Relaxed structures from a DFT study of an O vacancy near the interface of amorphous Al2O3 on amorphous InGa3Zn2O8

They can include metastable forms and reference structures, such as a clean host or a free molecule. Learned potentials proposed many of the starting structures, and made any amorphous part.

A reaction's end (Al52Ga30H2In10O157Zn20, charge +2), relaxed in r2SCAN:
271
Lattice="11 0 0 0 11 0 0 0 25.3497" pbc="T T T"
Ga 8.346 3.896 0.224
O 7.846 9.382 0.231
O 0.272 9.91 0.292
In 2.515 3.906 0.423
Zn 7.514 0.331 0.704
Zn 3.603 0.667 0.68
O 5.588 7.192 0.707
Ga 9.571 9.104 0.92
Ga 5.535 5.24 0.968
Ga 3.445 7.342 1.011
O 8.932 5.46 1.143
O 5.787 3.201 1.209
O 3.676 5.465 1.175
In 10.964 6.199 1.234
O 1.511 7.726 1.208
O 8.971 2.814 1.607
O 2.974 2.285 1.663
Zn 10.915 2.88 1.671
O 3.283 10.089 1.728
O 0.354 0.999 1.776
Zn 1.43 9.697 1.9
O 8.956 10.566 2.133
O 6.234 0.356 2.193
O 0.752 4.476 2.319
O 9.837 7.804 2.319
Ga 6.01 2.106 2.623
Zn 8.271 6.401 2.727
O 5.989 5.509 2.816
O 3.932 7.808 2.806
Ga 10.254 0.403 3.146
O 7.244 7.981 3.145
Zn 8.677 3.673 3.257
Ga 2.78 2.005 3.438
Ga 5.611 7.271 3.404
Ga 3.857 9.849 3.441
In 7.262 10.005 3.445
O 0.339 9.841 3.588
O 7.244 2.481 3.95
O 4.601 2.554 3.851
Zn 4.716 4.586 3.885
O 0.892 6.725 3.908
Ga 10.665 8.086 3.952
O 2.89 0.343 4.135
Ga 1.21 4.812 4.065
O 9.951 1.863 4.3
O 8.715 5.245 4.282
Zn 2.748 7.131 4.302
O 5.408 9.725 4.412
O 1.706 2.931 4.575
O 3.05 5.209 4.659
O 8.603 10.694 4.923
O 2.934 8.889 5.053
Zn 1.587 10.323 5.054
Ga 8.248 1.532 5.22
O 5.173 7.175 5.239
Ga 5.411 2.444 5.547
O 5.842 4.248 5.631
O 10.055 8.063 5.671
Zn 10.674 2.886 5.839
O 0.456 4.692 5.814
Ga 4.601 8.827 5.976
O 6.576 1.137 6.088
In 7.785 4.96 6.141
O 8.678 2.88 6.541
In 2.387 3.894 6.499
Zn 4.776 5.799 6.486
Zn 10.708 6.335 6.562
O 3.964 2.404 6.734
In 9.049 9.589 6.663
O 0.636 10.403 6.679
O 4.496 10.421 7.024
O 7.039 9.154 7.194
O 0.925 2.437 7.42
Ga 6.282 10.821 7.375
Zn 1.789 0.682 7.504
O 9.133 5.746 7.452
O 1.221 7.112 7.51
O 3.503 5.109 7.748
O 6.32 5.847 7.732
Ga 0.851 8.845 7.705
O 4.218 7.998 7.803
O 8.788 0.287 8.014
Ga 4.439 1.932 8.441
In 8.022 2.242 8.531
O 10.123 9.046 8.524
Zn 2.798 6.721 8.641
O 6.122 1.193 8.699
In 6.181 7.784 8.724
Ga 3.866 9.73 8.702
O 3.133 0.762 8.901
O 2.046 9.482 8.908
Ga 5.561 4.803 9.119
Ga 0.351 2.648 9.181
Zn 8.891 5.135 9.227
O 7.212 4.002 9.545
O 9.656 3.191 9.578
O 5.495 9.67 9.63
O 4.509 3.301 9.667
Ga 9.598 10.803 9.656
O 1.559 3.892 9.823
O 0.144 0.884 9.886
O 7.877 7.404 9.854
Ga 9.632 7.913 9.908
O 4.963 6.286 10.024
Zn 1.833 0.005 10.272
O 10.222 6.242 10.269
O 8.22 0.868 10.545
Zn 6.306 0.182 10.563
O 2.271 6.904 10.677
Ga 3.047 3.303 10.775
O 9.838 9.443 11.033
In 0.822 5.362 11.194
H 7.589 4.379 11.279
O 2.939 9.811 11.289
O 2.416 1.722 11.502
In 9.248 2.322 11.649
Zn 7.6 6.734 11.622
Ga 4.216 6.457 11.709
Ga 2.127 8.34 11.917
O 5.253 1.003 11.977
O 3.358 4.69 11.989
O 8.069 4.858 12
O 10.906 3.503 12.131
O 5.877 7.117 12.383
Zn 3.625 0.151 12.469
Ga 1.078 1.522 12.805
Ga 9.82 9.088 12.882
O 10.264 1.061 13.044
O 3.357 7.496 13.039
O 8.398 7.914 13.012
O 0.574 8.299 12.995
O 7.693 2.597 13.217
Ga 5.94 2.038 13.276
H 5.192 3.486 13.334
O 0.732 5.631 13.288
O 1.938 0.025 13.515
Ga 6.626 8.36 13.553
Zn 3.594 4.011 13.745
Al 8.119 4.268 13.694
O 6.566 10.15 13.734
Al 0.255 4.054 13.877
O 1.553 2.819 13.996
Al 0.73 7.053 14.288
O 9.78 9.921 14.536
O 9.617 3.985 14.553
O 7.49 5.59 14.685
Ga 9.712 0.755 14.826
Al 3.731 7.519 14.834
O 4.184 5.69 14.949
O 5.569 1.492 15.053
O 5.771 7.63 15.094
O 3.444 9.326 15.104
Al 2.085 10.48 15.168
O 2.09 6.856 15.344
O 10.346 7.234 15.335
Al 6.51 10.949 15.265
O 3.3 3.47 15.624
Al 5.865 5.811 15.571
Al 8.74 6.525 15.736
O 8.12 0.488 15.847
O 0.859 4.31 15.799
O 10.696 1.927 15.928
Al 1.594 2.542 15.854
Al 2.547 5.197 15.919
O 2.399 0.977 16.041
O 8.312 8.237 16.104
Al 10.049 8.917 16.055
O 0.764 9.664 16.067
Al 4.829 2.726 16.189
O 5.909 4.128 16.347
Al 9.9 3.595 16.397
O 5.821 9.857 16.46
Al 6.642 8.248 16.728
Al 4.164 9.383 16.747
O 8.203 2.886 16.949
O 9.057 5.185 16.861
O 4.137 7.66 17.025
O 6.784 6.368 17.098
Al 7.4 4.435 17.319
Al 8.059 1.237 17.491
O 4.439 1.965 17.676
O 2.665 5.328 17.65
O 3.006 10.221 17.651
O 1.675 2.61 17.78
Al 1.271 9.643 17.799
Al 2.806 1.046 17.941
O 10.286 9.12 18.073
O 10.435 3.493 18.191
Al 2.974 7.006 18.187
O 6.645 0.612 18.317
O 1.506 7.975 18.257
O 9.488 0.819 18.439
Al 1.314 4.356 18.424
Al 0.043 1.825 18.529
O 6.92 8.534 18.453
O 1.024 0.245 18.57
O 0.219 5.741 18.579
Al 7.346 6.835 18.923
O 7.614 4.799 19.041
Al 9.563 5.072 18.971
Al 10.861 7.44 18.971
O 9.096 6.88 19.053
Al 5.258 1.561 19.233
Al 9.566 10.259 19.331
Al 6.476 10.054 19.414
O 4.808 9.36 19.632
O 3.514 0.953 19.678
O 3.563 6.808 19.81
O 6.088 2.915 20.134
O 1.984 4.269 20.118
O 6.055 6.44 20.072
O 0.579 1.926 20.24
O 8.079 10.091 20.209
Al 1.091 0.176 20.48
Al 6.232 4.703 20.539
O 5.833 0.461 20.62
Al 5.008 7.842 20.641
O 2.193 9.758 20.574
O 9.884 4.719 20.683
O 0.285 7.5 20.688
Al 3.876 10.469 20.685
O 10.55 10.338 20.756
Al 3.047 5.516 20.872
Al 1.396 3.037 21.28
O 4.472 4.596 21.393
Al 6.684 1.812 21.501
Al 1.824 8.173 21.548
Al 0.144 5.838 21.572
O 6.368 8.619 21.556
O 3.69 8.246 21.885
Al 7.721 9.597 21.887
O 8.358 2.36 21.972
O 7.279 4.893 22.029
O 1.901 6.277 21.965
Al 8.963 4.224 22.153
O 1.104 0.43 22.269
O 2.777 2.457 22.27
O 0.499 4 22.411
O 4.013 10.95 22.481
Al 10.723 10.198 22.594
Al 4.225 3.392 22.672
O 9.2 9.072 22.717
O 7.206 0.127 22.841
O 5.715 2.457 22.848
O 9.861 6.038 22.784
O 0.916 8.857 23.043
Al 2.576 0.829 23.056
Al 6.65 5.779 23.444
O 5.079 6.41 23.385
Al 8.552 1.396 23.477
Al 4.282 7.926 23.49
Al 5.473 10.823 23.525
Al 9.32 7.486 23.554
O 10.042 0.492 23.88
O 9.32 3.754 23.947
O 7.649 7.127 24.041
Al 0.083 3.977 24.087
O 5.465 9.156 24.127
O 4.109 3.499 24.43
O 2.958 8.024 24.649
O 2.156 0.547 24.707
Al 5.759 2.611 24.774
O 6.683 4.591 24.825
Al 1.133 8.403 24.79
O 5.184 0.871 24.914
O 7.581 1.933 24.873
O 0.966 5.179 25.005
O 10.34 7.719 24.992
O 0.568 2.603 25.088
Al 6.641 8.205 25.065
Al 0.45 0.76 25.242

A reaction's end (Al52Ga30H2In10O157Zn20, charge +2), relaxed in r2SCAN:
271
Lattice="11 0 0 0 11 0 0 0 25.3497" pbc="T T T"
Ga 8.36 3.904 0.23
O 7.864 9.388 0.229
O 0.283 9.915 0.287
In 2.52 3.913 0.423
Zn 7.534 0.334 0.707
Zn 3.611 0.689 0.679
O 5.613 7.196 0.73
Ga 9.584 9.105 0.924
Ga 5.545 5.237 0.961
Ga 3.439 7.343 1.005
O 5.797 3.202 1.21
O 3.686 5.472 1.172
O 8.94 5.467 1.157
In 10.972 6.201 1.237
O 1.515 7.731 1.203
O 8.975 2.827 1.622
O 2.991 2.304 1.671
Zn 10.921 2.891 1.68
O 3.293 10.12 1.734
O 0.369 1.01 1.759
Zn 1.447 9.703 1.894
O 8.973 10.565 2.143
O 6.256 0.362 2.19
O 0.769 4.485 2.328
O 9.856 7.806 2.325
Ga 6.022 2.107 2.624
O 6.006 5.508 2.806
Zn 8.295 6.416 2.752
O 3.933 7.832 2.782
Ga 10.285 0.405 3.131
O 7.254 8.002 3.126
Zn 8.665 3.697 3.266
Ga 5.619 7.283 3.328
Ga 2.799 2.024 3.446
Ga 3.863 9.885 3.447
In 7.28 10.02 3.461
O 0.361 9.847 3.585
O 4.624 2.562 3.865
Zn 4.744 4.591 3.889
O 0.932 6.739 3.902
O 7.25 2.474 3.963
Ga 10.692 8.092 3.954
O 2.878 0.366 4.142
Ga 1.242 4.835 4.073
O 9.986 1.853 4.282
O 8.721 5.256 4.306
Zn 2.786 7.152 4.303
O 5.417 9.8 4.42
O 1.729 2.958 4.578
O 3.088 5.224 4.69
O 2.947 8.92 5.039
O 8.6 10.697 4.962
Zn 1.59 10.34 5.072
Ga 8.292 1.544 5.215
O 5.161 7.229 5.166
Ga 5.457 2.47 5.557
O 5.875 4.276 5.638
O 10.06 8.055 5.658
Zn 10.708 2.909 5.81
O 0.502 4.713 5.829
Ga 4.617 8.861 5.961
O 6.639 1.208 6.173
In 7.802 4.994 6.19
Zn 4.803 5.865 6.41
O 8.753 2.891 6.509
In 2.427 3.893 6.51
Zn 10.715 6.342 6.563
O 4.004 2.423 6.738
In 9.072 9.585 6.693
O 0.618 10.365 6.688
O 4.511 10.443 7.019
O 7.051 9.168 7.218
O 0.93 2.453 7.412
Ga 6.293 10.827 7.377
O 9.15 5.795 7.491
O 1.276 7.08 7.481
Zn 1.694 0.669 7.555
O 6.307 5.997 7.677
Ga 0.853 8.803 7.719
O 3.628 5.097 7.759
O 4.216 8.027 7.779
O 8.791 0.266 8.094
Ga 4.431 1.901 8.444
In 7.979 2.222 8.457
O 10.126 8.944 8.475
Zn 2.845 6.738 8.594
O 6.09 1.137 8.739
Ga 3.855 9.749 8.689
In 6.178 7.822 8.762
O 3.104 0.738 8.886
Ga 5.432 4.821 8.946
O 2.042 9.439 8.931
Ga 0.29 2.676 9.155
O 7.102 3.986 9.15
Zn 8.791 5.099 9.22
O 9.6 3.221 9.559
O 4.461 3.282 9.661
O 5.441 9.652 9.687
O 0.148 0.903 9.834
O 1.502 3.932 9.771
Ga 9.533 10.928 9.791
Ga 9.56 7.939 9.883
O 4.915 6.27 10.011
O 7.803 7.462 9.995
Zn 1.796 10.981 10.268
O 10.097 6.256 10.351
Zn 6.262 0.197 10.596
O 8.162 0.981 10.612
Ga 2.973 3.276 10.708
O 2.231 6.872 10.701
O 9.838 9.482 11.017
In 0.728 5.336 11.194
O 2.896 9.827 11.323
O 2.36 1.722 11.479
Ga 3.999 6.326 11.581
Zn 7.94 6.431 11.632
In 9.059 2.607 11.665
Ga 2.137 8.338 11.937
O 5.204 0.978 12.031
O 3.244 4.62 11.985
O 10.99 3.443 12.14
O 8.298 4.635 12.107
O 6.041 6.841 12.447
Zn 3.52 0.216 12.484
Ga 0.937 1.609 12.724
Ga 9.857 9.115 12.86
O 10.128 1.15 12.995
O 3.481 7.487 12.956
O 8.491 7.853 12.979
O 0.599 8.304 13.019
H 6.062 6.171 13.144
Ga 5.889 2.041 13.309
H 5.084 3.458 13.331
O 0.657 5.644 13.286
O 7.631 2.533 13.45
O 1.805 0.089 13.49
Ga 6.798 8.323 13.593
Zn 3.437 3.782 13.697
O 6.63 10.101 13.719
Al 8.123 4.218 13.785
Al 0.26 4.061 13.912
O 1.576 2.812 13.993
Al 0.693 7.046 14.309
O 9.779 9.94 14.508
O 9.638 3.958 14.615
O 7.453 5.574 14.721
Ga 9.655 0.795 14.768
Al 3.751 7.503 14.776
O 4.205 5.681 14.951
O 5.787 7.614 15.046
O 3.398 9.321 15.043
O 5.52 1.45 15.077
Al 2.026 10.492 15.115
Al 6.511 10.935 15.238
O 2.111 6.843 15.278
O 10.332 7.231 15.383
O 3.306 3.449 15.64
Al 5.838 5.791 15.652
O 0.894 4.311 15.79
Al 8.721 6.517 15.782
O 8.113 0.459 15.852
O 10.694 1.909 15.923
Al 1.591 2.524 15.864
Al 2.588 5.19 15.891
O 2.394 0.953 16.037
Al 10.028 8.938 16.042
O 8.277 8.248 16.066
O 0.749 9.657 16.055
Al 4.823 2.701 16.21
Al 9.885 3.557 16.419
O 5.894 4.112 16.414
O 5.798 9.85 16.423
Al 6.614 8.257 16.73
Al 4.133 9.393 16.677
O 9.037 5.16 16.885
O 8.195 2.855 16.967
O 4.158 7.671 16.993
O 6.782 6.385 17.118
Al 7.398 4.392 17.359
Al 8.056 1.202 17.493
O 2.681 5.339 17.628
O 4.426 1.948 17.697
O 3.011 10.2 17.65
O 1.674 2.599 17.779
Al 1.269 9.637 17.781
Al 2.804 1.023 17.945
O 10.282 9.115 18.067
O 10.433 3.479 18.194
Al 2.993 7.016 18.169
O 1.512 7.966 18.231
O 6.635 0.596 18.319
O 9.488 0.805 18.447
Al 1.331 4.357 18.402
O 6.928 8.548 18.446
Al 0.045 1.814 18.534
O 1.03 0.234 18.566
O 0.224 5.731 18.564
Al 7.352 6.848 18.927
Al 9.569 5.067 18.969
O 9.102 6.877 19.035
Al 10.871 7.433 18.953
O 7.616 4.794 19.063
Al 5.25 1.552 19.248
Al 9.569 10.246 19.338
Al 6.479 10.059 19.417
O 3.506 0.933 19.692
O 4.823 9.356 19.655
O 3.573 6.811 19.795
O 6.083 2.917 20.134
O 1.995 4.266 20.101
O 6.063 6.445 20.074
O 0.589 1.918 20.241
O 8.081 10.078 20.217
Al 1.104 0.168 20.479
Al 6.239 4.706 20.542
O 5.845 0.466 20.629
O 2.195 9.74 20.574
O 9.888 4.721 20.681
O 0.291 7.495 20.671
Al 5.019 7.84 20.652
Al 3.873 10.451 20.697
O 10.559 10.336 20.757
Al 3.053 5.517 20.856
Al 1.407 3.039 21.271
O 4.478 4.607 21.394
Al 6.689 1.821 21.503
Al 1.826 8.165 21.545
Al 0.149 5.838 21.564
O 6.376 8.601 21.584
O 3.696 8.237 21.888
Al 7.725 9.592 21.897
O 8.364 2.364 21.975
O 7.285 4.898 22.033
O 1.906 6.274 21.951
Al 8.969 4.228 22.156
O 1.121 0.422 22.267
O 2.788 2.462 22.265
O 0.508 4.002 22.404
O 4.021 10.944 22.487
Al 10.732 10.197 22.593
Al 4.232 3.403 22.675
O 9.209 9.073 22.72
O 7.214 0.124 22.849
O 5.723 2.468 22.85
O 9.872 6.045 22.779
O 0.919 8.848 23.039
Al 2.588 0.835 23.055
Al 6.66 5.783 23.449
O 5.087 6.409 23.409
Al 8.557 1.391 23.476
Al 4.294 7.928 23.495
Al 5.481 10.821 23.533
Al 9.33 7.489 23.556
O 10.054 0.497 23.875
O 9.33 3.771 23.95
O 7.661 7.129 24.047
Al 0.094 3.987 24.083
O 5.473 9.156 24.141
O 4.117 3.505 24.433
O 2.965 8.03 24.647
O 2.167 0.563 24.705
Al 5.772 2.616 24.774
O 6.695 4.591 24.826
Al 1.137 8.405 24.788
O 5.192 0.879 24.912
O 7.596 1.936 24.875
O 0.976 5.19 25.002
O 10.348 7.721 24.995
O 0.575 2.616 25.088
Al 6.657 8.208 25.075
Al 0.46 0.77 25.236

A reaction's end (Al52Ga30H2In10O157Zn20, charge +2), relaxed in r2SCAN:
271
Lattice="11 0 0 0 11 0 0 0 25.3497" pbc="T T T"
Ga 8.349 3.899 0.227
O 7.854 9.383 0.227
O 0.274 9.906 0.286
In 2.513 3.906 0.425
Zn 7.526 0.33 0.714
Zn 3.606 0.678 0.686
O 5.591 7.191 0.714
Ga 9.574 9.1 0.925
Ga 5.536 5.237 0.965
Ga 3.435 7.337 1.011
O 5.792 3.204 1.212
O 3.677 5.464 1.177
O 8.928 5.461 1.152
In 10.964 6.192 1.247
O 1.508 7.72 1.206
O 8.975 2.82 1.611
O 2.989 2.297 1.672
Zn 10.92 2.881 1.681
O 3.287 10.107 1.736
O 0.362 1.001 1.756
Zn 1.441 9.687 1.892
O 8.958 10.56 2.139
O 6.246 0.363 2.198
O 0.76 4.475 2.336
O 9.842 7.8 2.325
Ga 6.017 2.11 2.628
Zn 8.274 6.424 2.734
O 5.995 5.517 2.81
O 3.919 7.821 2.795
Ga 10.274 0.394 3.125
O 7.233 8.006 3.122
Zn 8.671 3.707 3.246
Ga 2.799 2.021 3.447
Ga 5.603 7.286 3.36
Ga 3.851 9.875 3.452
In 7.264 10.02 3.472
O 0.346 9.833 3.569
O 4.621 2.564 3.87
Zn 4.729 4.596 3.885
O 0.911 6.725 3.909
O 7.255 2.49 3.95
Ga 10.673 8.082 3.96
O 2.872 0.362 4.141
Ga 1.233 4.823 4.085
O 9.99 1.85 4.268
O 8.728 5.268 4.279
Zn 2.761 7.147 4.318
O 5.401 9.787 4.431
O 1.73 2.949 4.583
O 3.078 5.22 4.693
O 2.921 8.922 5.043
O 8.598 10.705 4.954
Zn 1.561 10.35 5.053
Ga 8.293 1.554 5.196
O 5.144 7.23 5.192
Ga 5.459 2.486 5.561
O 5.878 4.291 5.626
O 10.05 8.056 5.665
Zn 10.735 2.869 5.807
O 0.504 4.689 5.847
Ga 4.578 8.861 5.979
O 6.64 1.214 6.152
In 7.807 5.007 6.154
Zn 4.792 5.858 6.431
O 8.756 2.898 6.488
In 2.435 3.885 6.521
Zn 10.73 6.334 6.57
O 0.549 10.371 6.639
In 9.094 9.619 6.698
O 4.031 2.44 6.763
O 4.493 10.456 7.022
O 7.068 9.201 7.23
O 0.973 2.386 7.395
O 1.312 7.085 7.438
Ga 6.275 10.841 7.353
Zn 1.755 0.582 7.547
O 9.143 5.799 7.457
O 6.309 5.986 7.685
Ga 0.835 8.79 7.661
O 3.623 5.092 7.776
O 4.198 8.041 7.801
O 8.841 0.302 8.11
In 8.001 2.255 8.433
Ga 4.457 1.939 8.478
O 10.137 8.947 8.479
O 6.121 1.155 8.727
Zn 2.834 6.714 8.668
Ga 3.857 9.765 8.707
In 6.172 7.831 8.752
O 2.01 9.609 8.774
O 3.138 0.789 8.93
Ga 5.446 4.844 8.973
Ga 0.355 2.681 9.118
O 7.124 3.998 9.223
Zn 8.774 5.158 9.205
O 9.659 3.256 9.476
O 4.514 3.302 9.715
O 5.451 9.661 9.683
O 1.546 3.936 9.763
Ga 9.545 10.933 9.802
O 7.813 7.427 9.943
Ga 9.569 7.932 9.883
O 0.124 0.974 9.964
O 4.869 6.298 10.003
Zn 1.778 0.023 10.247
O 10.09 6.243 10.318
Zn 6.315 0.185 10.559
O 8.189 1.028 10.631
O 2.046 6.93 10.568
Ga 3.008 3.341 10.747
O 9.812 9.485 11.017
In 0.746 5.379 11.17
O 2.82 9.775 11.236
O 2.419 1.76 11.519
In 9.253 2.636 11.526
Zn 7.827 6.446 11.625
Ga 4.393 6.347 11.777
Ga 2.112 8.251 11.86
O 5.183 0.806 12.008
O 8.434 4.636 12.048
O 3.309 4.727 11.987
O 0.09 3.456 12.114
H 7.002 3.327 12.322
Zn 3.463 0.106 12.422
O 6.067 6.817 12.452
Ga 0.968 1.615 12.721
O 3.468 7.503 12.93
Ga 9.841 9.072 12.858
O 10.113 1.244 13.039
O 8.483 7.832 12.974
O 0.594 8.29 13.01
O 7.204 2.865 13.163
H 4.761 3.221 13.254
O 0.593 5.637 13.3
Ga 5.587 1.878 13.357
O 1.785 0.075 13.486
Ga 6.723 8.239 13.518
Zn 3.311 3.874 13.706
Al 8.184 4.369 13.744
O 6.632 10.04 13.741
Al 0.243 4.046 13.916
O 1.557 2.808 14.023
Al 0.667 7.05 14.309
O 9.803 9.936 14.497
O 9.596 3.806 14.572
O 7.531 5.641 14.726
Al 3.735 7.506 14.749
Ga 9.729 0.769 14.805
O 4.179 5.679 14.932
O 5.548 1.417 15.132
O 5.759 7.618 15.063
O 3.392 9.319 15.051
Al 2.029 10.495 15.121
O 2.095 6.846 15.27
Al 6.547 10.873 15.252
O 10.326 7.247 15.412
Al 5.857 5.808 15.549
O 3.281 3.469 15.669
O 8.131 0.481 15.831
O 0.845 4.309 15.796
Al 1.593 2.526 15.889
Al 2.571 5.208 15.909
Al 8.707 6.566 15.856
O 2.416 0.961 16.034
O 10.72 1.884 15.979
O 8.28 8.299 16.11
Al 10.03 8.953 16.052
O 0.743 9.685 16.071
Al 4.812 2.728 16.221
O 5.916 4.122 16.329
Al 9.895 3.545 16.425
O 5.791 9.845 16.449
Al 6.595 8.247 16.731
Al 4.126 9.381 16.688
O 9.062 5.145 16.866
O 8.192 2.856 16.966
O 4.156 7.668 17.025
O 6.822 6.373 17.074
Al 7.399 4.409 17.321
Al 8.053 1.204 17.492
O 2.664 5.343 17.642
O 4.433 1.974 17.709
O 3.008 10.204 17.654
O 1.679 2.601 17.793
Al 1.269 9.639 17.796
Al 2.811 1.025 17.954
O 10.289 9.117 18.082
O 10.431 3.472 18.205
Al 2.99 7.016 18.188
O 1.509 7.965 18.237
O 6.636 0.588 18.314
O 9.481 0.799 18.448
Al 1.326 4.353 18.424
Al 0.041 1.807 18.534
O 6.899 8.522 18.454
O 1.03 0.238 18.575
O 0.22 5.726 18.578
Al 7.343 6.831 18.925
O 7.605 4.796 19.036
Al 9.564 5.058 18.965
O 9.096 6.871 19.012
Al 10.867 7.43 18.955
Al 5.258 1.547 19.252
Al 9.562 10.243 19.344
Al 6.47 10.045 19.416
O 3.516 0.929 19.692
O 4.813 9.35 19.663
O 3.564 6.805 19.815
O 6.089 2.91 20.139
O 1.989 4.261 20.117
O 6.053 6.431 20.071
O 0.579 1.917 20.246
O 8.073 10.058 20.213
Al 1.09 0.168 20.488
Al 6.229 4.697 20.544
O 5.853 0.458 20.627
O 2.181 9.741 20.574
O 9.873 4.722 20.681
O 0.279 7.494 20.675
Al 5.013 7.832 20.66
Al 3.862 10.443 20.701
O 10.545 10.339 20.767
Al 3.045 5.511 20.874
Al 1.396 3.033 21.281
O 4.471 4.593 21.395
Al 6.689 1.811 21.508
Al 0.136 5.836 21.566
Al 1.816 8.164 21.55
O 6.371 8.589 21.588
O 3.685 8.244 21.892
Al 7.717 9.585 21.898
O 8.362 2.358 21.979
O 7.277 4.891 22.032
O 1.894 6.273 21.96
Al 8.961 4.224 22.159
O 1.112 0.418 22.274
O 2.777 2.456 22.273
O 0.493 4 22.407
O 4.016 10.945 22.486
Al 10.722 10.193 22.602
Al 4.226 3.391 22.677
O 9.2 9.067 22.724
O 7.209 0.12 22.849
O 9.858 6.04 22.781
O 5.716 2.457 22.852
O 0.91 8.844 23.043
Al 2.581 0.829 23.061
Al 6.648 5.78 23.446
O 5.075 6.407 23.388
Al 8.552 1.388 23.482
Al 4.283 7.926 23.497
Al 5.475 10.822 23.534
Al 9.318 7.483 23.562
O 10.047 0.492 23.88
O 9.322 3.761 23.951
O 7.648 7.124 24.049
Al 0.085 3.981 24.088
O 5.463 9.156 24.139
O 4.11 3.499 24.434
O 2.162 0.551 24.71
O 2.955 8.022 24.651
Al 5.764 2.612 24.778
O 6.683 4.588 24.823
Al 1.128 8.394 24.791
O 5.185 0.875 24.916
O 7.586 1.931 24.877
O 0.966 5.183 25.008
O 10.338 7.711 24.997
O 0.575 2.608 25.086
Al 6.645 8.207 25.074
Al 0.455 0.761 25.239
